Relaxed structures from a DFT study of a neutral Ga atom on Si's site in clean Si(001)-2×1, strained by −1.5% in its plane

They can include metastable forms and reference structures, such as a clean host or a free molecule. Learned potentials proposed many of the starting structures, and made any amorphous part.

A slab (GaH32Si223, net moment 1 μB), relaxed in r2SCAN+rVV10 with the first 64 atoms held:
256
Lattice="15.1441 0 0 0 15.1441 0 0 0 32.5" pbc="T T F"
H 1.122 1.893 6
H 2.664 1.893 6
H 4.908 1.893 6
H 6.45 1.893 6
H 8.694 1.893 6
H 10.236 1.893 6
H 12.48 1.893 6
H 14.022 1.893 6
H 1.122 5.679 6
H 2.664 5.679 6
H 4.908 5.679 6
H 6.45 5.679 6
H 8.694 5.679 6
H 10.236 5.679 6
H 12.48 5.679 6
H 14.022 5.679 6
H 1.122 9.465 6
H 2.664 9.465 6
H 4.908 9.465 6
H 6.45 9.465 6
H 8.694 9.465 6
H 10.236 9.465 6
H 12.48 9.465 6
H 14.022 9.465 6
H 1.122 13.251 6
H 2.664 13.251 6
H 4.908 13.251 6
H 6.45 13.251 6
H 8.694 13.251 6
H 10.236 13.251 6
H 12.48 13.251 6
H 14.022 13.251 6
Si 0 1.893 6.98
Si 3.786 1.893 6.98
Si 7.572 1.893 6.98
Si 11.358 1.893 6.98
Si 0 5.679 6.98
Si 3.786 5.679 6.98
Si 7.572 5.679 6.98
Si 11.358 5.679 6.98
Si 0 9.465 6.98
Si 3.786 9.465 6.98
Si 7.572 9.465 6.98
Si 11.358 9.465 6.98
Si 0 13.251 6.98
Si 3.786 13.251 6.98
Si 7.572 13.251 6.98
Si 11.358 13.251 6.98
Si 0 0 8.354
Si 3.786 0 8.354
Si 7.572 0 8.354
Si 11.358 0 8.354
Si 0 3.786 8.354
Si 3.786 3.786 8.354
Si 7.572 3.786 8.354
Si 11.358 3.786 8.354
Si 0 7.572 8.354
Si 3.786 7.572 8.354
Si 7.572 7.572 8.354
Si 11.358 7.572 8.354
Si 0 11.358 8.354
Si 3.786 11.358 8.354
Si 7.572 11.358 8.354
Si 11.358 11.358 8.354
Si 1.893 -0.001 9.723
Si 5.679 0 9.73
Si 9.465 0 9.723
Si 13.251 0 9.73
Si 1.893 3.787 9.722
Si 5.679 3.787 9.73
Si 9.465 3.786 9.722
Si 13.251 3.787 9.73
Si 1.893 7.571 9.722
Si 5.679 7.572 9.729
Si 9.465 7.572 9.722
Si 13.251 7.572 9.729
Si 1.893 11.358 9.722
Si 5.679 11.359 9.73
Si 9.465 11.358 9.722
Si 13.251 11.358 9.73
Si 1.893 1.894 11.092
Si 5.68 1.894 11.106
Si 9.465 1.894 11.093
Si 13.25 1.894 11.106
Si 1.893 5.679 11.094
Si 5.68 5.68 11.107
Si 9.465 5.679 11.093
Si 13.251 5.68 11.107
Si 1.893 9.464 11.091
Si 5.68 9.465 11.105
Si 9.465 9.464 11.092
Si 13.25 9.465 11.105
Si 1.893 13.249 11.094
Si 5.679 13.251 11.107
Si 9.465 13.251 11.092
Si 13.25 13.251 11.107
Si 0.008 1.895 12.472
Si 3.779 1.895 12.472
Si 7.58 1.893 12.473
Si 11.349 1.895 12.474
Si 0.008 5.68 12.474
Si 3.779 5.681 12.475
Si 7.581 5.679 12.474
Si 11.349 5.68 12.475
Si 0.008 9.464 12.471
Si 3.778 9.464 12.47
Si 7.581 9.463 12.473
Si 11.35 9.465 12.473
Si 3.779 13.249 12.475
Si 7.581 13.25 12.474
Si 0.007 13.251 12.474
Si 11.349 13.251 12.474
Si 0.01 0.003 13.846
Si 3.766 0.001 13.844
Si 7.581 0 13.847
Si 11.339 0.001 13.847
Si 0.015 3.787 13.848
Si 3.779 3.788 13.848
Si 7.59 3.786 13.848
Si 11.347 3.788 13.85
Si 0.008 7.573 13.849
Si 3.771 7.575 13.848
Si 7.582 7.572 13.85
Si 11.339 7.573 13.849
Si 0.016 11.355 13.845
Si 3.781 11.353 13.847
Si 7.591 11.355 13.847
Si 11.348 11.356 13.848
Si 1.888 0.007 15.248
Si 9.459 0.002 15.249
Si 13.246 0.005 15.191
Si 1.898 3.79 15.246
Si 5.685 3.785 15.197
Si 13.254 3.789 15.197
Si 1.889 7.578 15.247
Si 5.676 7.572 15.198
Si 13.245 7.574 15.197
Si 5.689 11.344 15.198
Si 1.899 11.359 15.241
Si 13.255 11.354 15.194
Si 5.671 15.139 15.19
Si 9.469 3.787 15.252
Si 9.46 7.572 15.252
Si 9.47 11.353 15.25
Si 5.675 13.242 16.549
Si 13.256 13.253 16.547
Si 1.889 1.901 16.635
Si 5.676 1.886 16.553
Si 9.462 1.894 16.637
Si 13.243 1.895 16.56
Si 1.893 5.685 16.629
Si 5.681 5.68 16.562
Si 9.465 5.68 16.639
Si 13.247 5.682 16.562
Si 1.897 9.472 16.631
Si 5.696 9.455 16.576
Si 9.466 9.462 16.643
Si 13.246 9.464 16.565
Si 9.464 13.249 16.628
Si 1.895 13.252 16.623
Si 3.824 1.894 17.968
Si 7.525 1.884 17.968
Si 11.391 1.902 17.978
Si 15.098 1.911 17.97
Si 3.823 5.681 17.968
Si 7.533 5.677 17.977
Si 11.395 5.681 17.978
Si 15.107 5.694 17.965
Si 7.55 9.442 18.002
Si 3.829 9.467 17.969
Si 11.393 9.458 17.985
Si 15.108 9.481 17.966
Si 3.822 13.246 17.963
Si 7.528 13.234 17.957
Si 11.403 13.255 17.954
Si 15.111 13.259 17.959
Si 15.112 0.009 19.329
Si 3.813 3.789 19.343
Si 7.48 3.778 19.337
Si 15.047 3.809 19.344
Si 3.873 7.574 19.341
Si 15.117 7.591 19.336
Si 3.829 11.359 19.345
Si 11.404 11.37 19.334
Si 15.067 11.375 19.342
Si 3.862 15.139 19.335
Si 7.528 15.122 19.328
Si 11.437 15.141 19.335
Si 11.365 3.794 19.359
Si 7.575 7.542 19.391
Si 11.431 7.562 19.369
Si 7.501 11.354 19.353
Si 1.917 0.005 20.594
Si 1.855 3.788 20.595
Si 9.403 3.767 20.606
Si 1.925 7.585 20.597
Si 1.872 11.362 20.598
Si 9.46 11.359 20.598
Si 9.481 15.081 20.581
Si 9.521 7.518 20.682
Si 13.285 0.013 20.809
Si 5.644 3.793 20.827
Si 13.205 3.822 20.834
Si 5.71 7.58 20.829
Si 13.293 7.6 20.823
Si 5.657 11.357 20.834
Si 13.226 11.384 20.825
Si 5.702 15.129 20.815
Si 9.467 1.843 21.868
Si 1.881 5.686 21.933
Si 9.482 9.466 21.918
Si 1.896 13.257 21.943
Si 1.884 1.897 21.95
Si 1.9 9.473 21.958
Si 9.477 13.228 21.981
Ga 9.466 5.569 22.147
Si 5.643 1.884 22.212
Si 13.263 1.911 22.209
Si 5.617 5.693 22.243
Si 5.687 9.465 22.249
Si 13.258 9.495 22.235
Si 13.254 13.28 22.24
Si 13.278 5.726 22.254
Si 5.683 13.25 22.252
Si 7.664 1.9 23.411
Si 11.238 1.867 23.394
Si 3.672 1.778 23.508
Si 0.09 2.022 23.506
Si 0.12 5.59 23.497
Si 3.64 5.802 23.499
Si 3.692 9.357 23.517
Si 7.711 9.548 23.46
Si 11.252 9.454 23.477
Si 0.101 9.601 23.509
Si 7.672 13.102 23.534
Si 0.107 13.158 23.496
Si 3.68 13.364 23.502
Si 11.281 13.46 23.536
Si 7.469 5.668 23.677
Si 11.423 5.974 23.682
Si 0.989 0.02 24.245
Si 2.779 3.786 24.242
Si 10.589 3.951 24.216
Si 2.785 11.36 24.246
Si 10.375 11.459 24.241
Si 8.602 15.098 24.245
Si 0.992 7.598 24.252
Si 8.568 7.554 24.286
Si 8.304 3.772 24.663
Si 3.199 -0.001 25.005
Si 10.807 0.133 24.99
Si 0.571 3.804 24.998
Si 3.2 7.579 25.011
Si 8.168 11.313 25.006
Si 0.574 11.381 25.007
Si 10.79 7.744 25.081

A slab (GaH32Si223, net moment 1 μB), relaxed in r2SCAN+rVV10 with the first 64 atoms held:
256
Lattice="15.1441 0 0 0 15.1441 0 0 0 32.5" pbc="T T F"
H 1.122 1.893 6
H 2.664 1.893 6
H 4.908 1.893 6
H 6.45 1.893 6
H 8.694 1.893 6
H 10.236 1.893 6
H 12.48 1.893 6
H 14.022 1.893 6
H 1.122 5.679 6
H 2.664 5.679 6
H 4.908 5.679 6
H 6.45 5.679 6
H 8.694 5.679 6
H 10.236 5.679 6
H 12.48 5.679 6
H 14.022 5.679 6
H 1.122 9.465 6
H 2.664 9.465 6
H 4.908 9.465 6
H 6.45 9.465 6
H 8.694 9.465 6
H 10.236 9.465 6
H 12.48 9.465 6
H 14.022 9.465 6
H 1.122 13.251 6
H 2.664 13.251 6
H 4.908 13.251 6
H 6.45 13.251 6
H 8.694 13.251 6
H 10.236 13.251 6
H 12.48 13.251 6
H 14.022 13.251 6
Si 0 1.893 6.98
Si 3.786 1.893 6.98
Si 7.572 1.893 6.98
Si 11.358 1.893 6.98
Si 0 5.679 6.98
Si 3.786 5.679 6.98
Si 7.572 5.679 6.98
Si 11.358 5.679 6.98
Si 0 9.465 6.98
Si 3.786 9.465 6.98
Si 7.572 9.465 6.98
Si 11.358 9.465 6.98
Si 0 13.251 6.98
Si 3.786 13.251 6.98
Si 7.572 13.251 6.98
Si 11.358 13.251 6.98
Si 0 0 8.354
Si 3.786 0 8.354
Si 7.572 0 8.354
Si 11.358 0 8.354
Si 0 3.786 8.354
Si 3.786 3.786 8.354
Si 7.572 3.786 8.354
Si 11.358 3.786 8.354
Si 0 7.572 8.354
Si 3.786 7.572 8.354
Si 7.572 7.572 8.354
Si 11.358 7.572 8.354
Si 0 11.358 8.354
Si 3.786 11.358 8.354
Si 7.572 11.358 8.354
Si 11.358 11.358 8.354
Si 1.893 0.001 9.722
Si 5.679 0 9.73
Si 9.465 0 9.722
Si 13.251 0 9.73
Si 1.893 3.787 9.722
Si 5.679 3.786 9.729
Si 9.465 3.786 9.722
Si 13.251 3.786 9.729
Si 1.893 7.571 9.722
Si 5.679 7.571 9.73
Si 9.465 7.572 9.722
Si 13.251 7.571 9.73
Si 1.893 11.359 9.723
Si 5.679 11.358 9.73
Si 9.465 11.358 9.723
Si 13.251 11.358 9.73
Si 1.892 1.894 11.091
Si 5.68 1.893 11.105
Si 9.465 1.894 11.092
Si 13.25 1.893 11.105
Si 1.893 5.679 11.094
Si 5.68 5.678 11.107
Si 9.465 5.679 11.093
Si 13.251 5.679 11.107
Si 1.893 9.464 11.092
Si 5.68 9.464 11.106
Si 9.465 9.465 11.092
Si 13.251 9.464 11.106
Si 1.893 13.253 11.094
Si 5.679 13.251 11.107
Si 9.465 13.252 11.093
Si 13.25 13.251 11.107
Si 0.007 1.894 12.471
Si 3.778 1.895 12.47
Si 7.581 1.894 12.473
Si 11.349 1.894 12.473
Si 0.007 5.678 12.474
Si 3.779 5.678 12.474
Si 7.58 5.678 12.474
Si 11.349 5.679 12.475
Si 0.008 9.462 12.472
Si 3.778 9.464 12.472
Si 7.58 9.464 12.474
Si 11.349 9.464 12.474
Si 0.007 13.251 12.474
Si 3.779 13.254 12.475
Si 7.581 13.252 12.474
Si 11.349 13.252 12.474
Si 0.016 0.002 13.846
Si 3.781 0.006 13.847
Si 7.591 0.002 13.847
Si 11.348 0.003 13.848
Si 0.008 3.784 13.849
Si 3.771 3.784 13.848
Si 7.582 3.786 13.85
Si 11.339 3.785 13.849
Si 0.015 7.57 13.848
Si 3.779 7.571 13.848
Si 7.59 7.571 13.848
Si 11.348 7.571 13.85
Si 0.009 11.355 13.846
Si 3.766 11.358 13.844
Si 7.581 11.358 13.847
Si 11.339 11.357 13.847
Si 1.899 -0.001 15.242
Si 5.688 0.014 15.198
Si 13.255 0.004 15.194
Si 1.889 3.78 15.247
Si 5.675 3.786 15.198
Si 13.244 3.785 15.197
Si 1.898 7.567 15.246
Si 5.686 7.573 15.197
Si 13.255 7.57 15.197
Si 1.887 11.351 15.248
Si 5.671 11.364 15.19
Si 9.459 11.356 15.249
Si 13.246 11.353 15.191
Si 9.47 0.005 15.25
Si 9.46 3.786 15.252
Si 9.469 7.57 15.252
Si 13.256 13.249 16.548
Si 5.675 13.26 16.549
Si 1.897 1.886 16.631
Si 5.696 1.903 16.575
Si 9.466 1.896 16.643
Si 13.246 1.895 16.565
Si 1.893 5.673 16.629
Si 5.681 5.678 16.561
Si 9.465 5.678 16.639
Si 13.247 5.676 16.562
Si 1.889 9.457 16.635
Si 5.676 9.472 16.553
Si 9.462 9.463 16.637
Si 13.244 9.463 16.56
Si 1.895 13.249 16.624
Si 9.465 13.253 16.628
Si 3.829 1.89 17.969
Si 7.55 1.916 18.002
Si 11.393 1.9 17.985
Si 15.108 1.877 17.966
Si 3.822 5.675 17.967
Si 7.533 5.681 17.976
Si 11.394 5.676 17.979
Si 15.107 5.664 17.966
Si 15.098 9.448 17.97
Si 3.824 9.463 17.967
Si 7.525 9.474 17.967
Si 11.391 9.456 17.977
Si 11.403 13.247 17.955
Si 15.111 13.243 17.959
Si 3.822 13.254 17.963
Si 7.528 13.269 17.957
Si 3.873 3.782 19.34
Si 15.117 3.767 19.337
Si 15.047 7.55 19.345
Si 3.813 7.568 19.342
Si 7.48 7.58 19.336
Si 15.112 11.349 19.329
Si 3.862 11.361 19.334
Si 7.528 11.38 19.327
Si 11.437 11.361 19.335
Si 3.828 15.142 19.345
Si 11.405 15.133 19.334
Si 15.068 15.128 19.343
Si 7.501 0.005 19.352
Si 7.576 3.816 19.391
Si 11.431 3.795 19.37
Si 11.365 7.565 19.359
Si 9.46 0.003 20.596
Si 1.925 3.772 20.596
Si 1.855 7.569 20.594
Si 9.403 7.596 20.606
Si 1.917 11.352 20.595
Si 9.481 11.425 20.58
Si 1.872 15.14 20.6
Si 9.521 3.844 20.684
Si 5.656 -0.001 20.834
Si 5.711 3.776 20.828
Si 13.294 3.757 20.824
Si 13.205 7.535 20.835
Si 5.644 7.563 20.826
Si 13.286 11.345 20.811
Si 5.702 11.372 20.814
Si 13.226 15.117 20.826
Si 9.481 1.894 21.919
Si 1.882 5.671 21.931
Si 9.467 9.519 21.867
Si 1.896 13.244 21.944
Si 1.9 1.885 21.959
Si 1.884 9.46 21.95
Si 9.477 13.279 21.979
Ga 9.473 5.794 22.147
Si 5.687 1.892 22.248
Si 13.258 1.862 22.238
Si 5.617 5.663 22.242
Si 13.264 9.447 22.21
Si 5.643 9.472 22.211
Si 13.254 13.222 22.242
Si 5.683 13.25 22.25
Si 13.28 5.631 22.254
Si 7.663 9.451 23.411
Si 11.237 9.49 23.392
Si 0.103 1.755 23.511
Si 7.71 1.802 23.462
Si 11.251 1.901 23.478
Si 3.693 2.003 23.516
Si 3.64 5.555 23.498
Si 0.123 5.766 23.496
Si 0.091 9.333 23.507
Si 3.672 9.58 23.508
Si 11.279 13.042 23.536
Si 3.682 13.137 23.502
Si 0.108 13.341 23.497
Si 7.672 13.395 23.531
Si 11.43 5.385 23.689
Si 7.47 5.685 23.674
Si 10.584 7.405 24.207
Si 2.779 7.572 24.241
Si 0.99 11.335 24.245
Si 8.6 11.397 24.243
Si 10.37 15.042 24.243
Si 2.791 15.142 24.247
Si 0.994 3.757 24.252
Si 8.566 3.798 24.285
Si 8.303 7.58 24.663
Si 8.163 0.038 25.008
Si 3.202 3.78 25.013
Si 0.572 7.551 24.999
Si 10.806 11.224 24.988
Si 3.201 11.358 25.006
Si 0.58 15.118 25.005
Si 10.787 3.613 25.079

A slab (GaH32Si223, net moment 0.5 μB), relaxed in r2SCAN+rVV10 with the first 64 atoms held:
256
Lattice="15.1441 0 0 0 15.1441 0 0 0 32.5" pbc="T T F"
H 1.122 1.893 6
H 2.664 1.893 6
H 4.908 1.893 6
H 6.45 1.893 6
H 8.694 1.893 6
H 10.236 1.893 6
H 12.48 1.893 6
H 14.022 1.893 6
H 1.122 5.679 6
H 2.664 5.679 6
H 4.908 5.679 6
H 6.45 5.679 6
H 8.694 5.679 6
H 10.236 5.679 6
H 12.48 5.679 6
H 14.022 5.679 6
H 1.122 9.465 6
H 2.664 9.465 6
H 4.908 9.465 6
H 6.45 9.465 6
H 8.694 9.465 6
H 10.236 9.465 6
H 12.48 9.465 6
H 14.022 9.465 6
H 1.122 13.251 6
H 2.664 13.251 6
H 4.908 13.251 6
H 6.45 13.251 6
H 8.694 13.251 6
H 10.236 13.251 6
H 12.48 13.251 6
H 14.022 13.251 6
Si 0 1.893 6.98
Si 3.786 1.893 6.98
Si 7.572 1.893 6.98
Si 11.358 1.893 6.98
Si 0 5.679 6.98
Si 3.786 5.679 6.98
Si 7.572 5.679 6.98
Si 11.358 5.679 6.98
Si 0 9.465 6.98
Si 3.786 9.465 6.98
Si 7.572 9.465 6.98
Si 11.358 9.465 6.98
Si 0 13.251 6.98
Si 3.786 13.251 6.98
Si 7.572 13.251 6.98
Si 11.358 13.251 6.98
Si 0 0 8.354
Si 3.786 0 8.354
Si 7.572 0 8.354
Si 11.358 0 8.354
Si 0 3.786 8.354
Si 3.786 3.786 8.354
Si 7.572 3.786 8.354
Si 11.358 3.786 8.354
Si 0 7.572 8.354
Si 3.786 7.572 8.354
Si 7.572 7.572 8.354
Si 11.358 7.572 8.354
Si 0 11.358 8.354
Si 3.786 11.358 8.354
Si 7.572 11.358 8.354
Si 11.358 11.358 8.354
Si 1.893 0 9.723
Si 5.679 0 9.729
Si 9.465 0 9.723
Si 13.252 0 9.727
Si 1.893 3.786 9.723
Si 5.679 3.786 9.73
Si 9.465 3.786 9.723
Si 13.251 3.786 9.73
Si 1.893 7.572 9.723
Si 5.679 7.572 9.73
Si 9.465 7.572 9.723
Si 13.251 7.572 9.73
Si 1.893 11.358 9.723
Si 5.679 11.358 9.73
Si 9.465 11.358 9.723
Si 13.251 11.358 9.73
Si 1.894 1.893 11.094
Si 5.679 1.892 11.107
Si 9.465 1.892 11.094
Si 13.252 1.89 11.104
Si 1.894 5.679 11.094
Si 5.679 5.679 11.107
Si 9.465 5.679 11.094
Si 13.251 5.679 11.106
Si 1.893 9.465 11.094
Si 5.679 9.465 11.108
Si 9.464 9.465 11.094
Si 13.251 9.465 11.106
Si 1.893 13.252 11.094
Si 5.679 13.252 11.107
Si 9.464 13.251 11.094
Si 13.251 13.254 11.104
Si 0.007 1.89 12.473
Si 3.779 1.894 12.475
Si 7.579 1.892 12.475
Si 11.352 1.89 12.472
Si 0.008 5.678 12.475
Si 3.779 5.681 12.476
Si 7.58 5.678 12.476
Si 11.351 5.679 12.474
Si 0.007 9.464 12.475
Si 3.778 9.465 12.476
Si 7.579 9.464 12.476
Si 11.35 9.465 12.474
Si 0.006 13.253 12.472
Si 3.779 13.252 12.475
Si 7.579 13.25 12.475
Si 11.352 13.254 12.472
Si 0.016 3.783 13.846
Si 3.779 3.787 13.85
Si 11.354 3.783 13.844
Si 0.009 7.571 13.849
Si 11.34 7.572 13.849
Si 0.013 11.361 13.845
Si 3.777 11.36 13.85
Si 11.351 11.361 13.845
Si 0.009 -0.001 13.851
Si 3.769 0.001 13.852
Si 7.579 -0.001 13.851
Si 11.339 0 13.852
Si 7.589 3.784 13.85
Si 3.77 7.573 13.852
Si 7.58 7.571 13.852
Si 7.587 11.357 13.85
Si 5.673 0 15.203
Si 13.245 -0.001 15.199
Si 1.896 3.784 15.245
Si 5.685 3.79 15.203
Si 9.476 3.781 15.242
Si 13.257 3.786 15.198
Si 5.674 7.572 15.204
Si 13.246 7.571 15.2
Si 1.893 11.362 15.244
Si 5.682 11.354 15.202
Si 9.473 11.361 15.244
Si 13.255 11.356 15.198
Si 1.888 0.001 15.253
Si 1.888 7.572 15.253
Si 9.46 7.571 15.252
Si 9.457 15.142 15.253
Si 1.896 1.896 16.637
Si 5.678 1.896 16.567
Si 9.46 1.894 16.636
Si 13.25 1.894 16.563
Si 1.895 5.673 16.631
Si 5.68 5.681 16.572
Si 9.469 5.668 16.627
Si 13.254 5.679 16.565
Si 1.89 9.473 16.627
Si 5.677 9.464 16.572
Si 9.465 9.472 16.627
Si 13.25 9.464 16.565
Si 1.894 13.25 16.637
Si 5.676 13.248 16.566
Si 9.458 13.248 16.638
Si 13.248 13.249 16.563
Si 3.824 1.897 17.981
Si 7.531 1.9 17.98
Si 11.391 1.892 17.972
Si 15.108 1.898 17.971
Si 3.816 5.689 17.976
Si 7.55 5.684 17.97
Si 11.396 5.68 17.974
Si 15.112 5.682 17.976
Si 3.81 9.455 17.973
Si 7.546 9.458 17.972
Si 11.392 9.459 17.974
Si 15.109 9.463 17.975
Si 3.823 13.247 17.981
Si 7.529 13.243 17.981
Si 11.39 13.247 17.972
Si 15.105 13.247 17.971
Si 7.527 -0.001 19.346
Si 15.11 0 19.337
Si 11.387 3.786 19.346
Si 3.871 7.575 19.346
Si 7.548 7.57 19.335
Si 11.384 11.353 19.347
Si 15.061 11.355 19.349
Si 11.433 15.142 19.344
Si 3.868 0 19.352
Si 3.827 3.795 19.352
Si 7.48 3.796 19.356
Si 15.065 3.79 19.35
Si 11.447 7.569 19.356
Si 15.116 7.573 19.357
Si 3.824 11.349 19.351
Si 7.476 11.346 19.356
Si 1.915 0.001 20.6
Si 1.87 3.791 20.606
Si 9.432 3.787 20.606
Si 1.933 7.574 20.602
Si 9.493 7.568 20.594
Si 9.429 11.35 20.607
Si 1.866 11.355 20.605
Si 9.482 15.142 20.599
Si 5.707 0 20.844
Si 13.28 0 20.817
Si 13.217 3.785 20.827
Si 13.288 7.571 20.83
Si 13.215 11.355 20.827
Si 5.645 3.786 20.858
Ga 5.727 7.571 20.868
Si 5.641 11.356 20.857
Si 1.887 1.895 21.949
Si 9.457 13.248 21.948
Si 1.886 13.252 21.948
Si 9.459 1.89 21.95
Si 1.908 5.683 21.964
Si 9.455 5.68 21.961
Si 1.904 9.466 21.965
Si 9.452 9.455 21.961
Si 13.248 1.888 22.232
Si 13.253 5.678 22.242
Si 13.252 9.463 22.242
Si 5.67 13.254 22.249
Si 13.247 13.254 22.231
Si 5.673 1.889 22.251
Si 5.686 5.655 22.287
Si 5.679 9.488 22.288
Si 3.671 1.786 23.51
Si 11.256 1.778 23.493
Si 0.092 1.999 23.499
Si 7.673 2 23.515
Si 7.672 5.545 23.535
Si 0.103 5.562 23.503
Si 3.698 5.763 23.538
Si 11.26 5.788 23.505
Si 3.694 9.384 23.541
Si 11.259 9.356 23.504
Si 0.1 9.578 23.506
Si 7.667 9.588 23.535
Si 0.09 13.141 23.498
Si 7.671 13.14 23.512
Si 3.668 13.358 23.509
Si 11.255 13.367 23.491
Si 8.552 7.568 24.248
Si 0.983 15.141 24.244
Si 8.573 15.141 24.242
Si 2.765 3.78 24.273
Si 10.384 3.781 24.254
Si 0.981 7.57 24.25
Si 2.76 11.365 24.275
Si 10.385 11.363 24.25
Si 3.191 -0.001 25.001
Si 10.785 -0.001 24.995
Si 0.547 3.775 25.001
Si 8.185 3.771 25.016
Si 3.189 7.571 24.985
Si 10.769 7.572 24.983
Si 0.542 11.367 25.004
Si 8.184 11.368 25.01
